Relaxed crystal structures

NbMo7 (P4/mmm), relaxed in r2SCAN:
{"group": "P4/mmm", "cell": {"a": 4.479, "c": 6.343}, "sites": [["Nb", "1a", 0, 0, 0], ["Mo", "1b", 0, 0, 0.5], ["Mo", "1c", 0.5, 0.5, 0], ["Mo", "1d", 0.5, 0.5, 0.5], ["Mo", "4i", 0, 0.5, 0.2526]]}

TiMo2Au (P4/nmm), relaxed in r2SCAN:
{"group": "P4/nmm", "origin": 2, "cell": {"a": 3.197, "c": 12.57}, "sites": [["Au", "2c", 0.25, 0.25, 0.0718], ["Ti", "2c", 0.25, 0.25, 0.8099], ["Mo", "2c", 0.25, 0.25, 0.316], ["Mo", "2c", 0.25, 0.25, 0.5652]]}

TaMo2Sb (P4/nmm), relaxed in r2SCAN:
{"group": "P4/nmm", "origin": 2, "cell": {"a": 3.248, "c": 14.557}, "sites": [["Sb", "2c", 0.25, 0.25, 0.1101], ["Ta", "2c", 0.25, 0.25, 0.7619], ["Mo", "2c", 0.25, 0.25, 0.3406], ["Mo", "2c", 0.25, 0.25, 0.5534]]}

TaMo2Sn (P4/nmm), no spin, relaxed in r2SCAN:
{"group": "P4/nmm", "origin": 2, "cell": {"a": 3.164, "c": 15.052}, "sites": [["Sn", "2c", 0.25, 0.25, 0.0981], ["Ta", "2c", 0.25, 0.25, 0.7633], ["Mo", "2c", 0.25, 0.25, 0.3453], ["Mo", "2c", 0.25, 0.25, 0.555]]}

TaMo3Au2 (P21/m), relaxed in r2SCAN:
{"group": "P2_1/m", "cell": {"a": 4.515, "b": 3.218, "c": 13.754, "beta": 95.77}, "sites": [["Mo", "2e", 0.0247, 0.25, 0.0782], ["Mo", "2e", 0.4744, 0.25, 0.918], ["Ta", "2e", 0.924, 0.25, 0.7564], ["Mo", "2e", 0.5772, 0.25, 0.2392], ["Au", "2e", 0.035, 0.25, 0.4097], ["Au", "2e", 0.464, 0.25, 0.5892]]}

Mo2AuN (P-3m1), relaxed in r2SCAN:
{"group": "P-3m1", "cell": {"a": 2.868, "c": 14.949}, "sites": [["Au", "2d", "1/3", "2/3", 0.0831], ["Mo", "2d", "1/3", "2/3", 0.762], ["N", "2d", "1/3", "2/3", 0.3292], ["Mo", "2d", "1/3", "2/3", 0.5758]]}
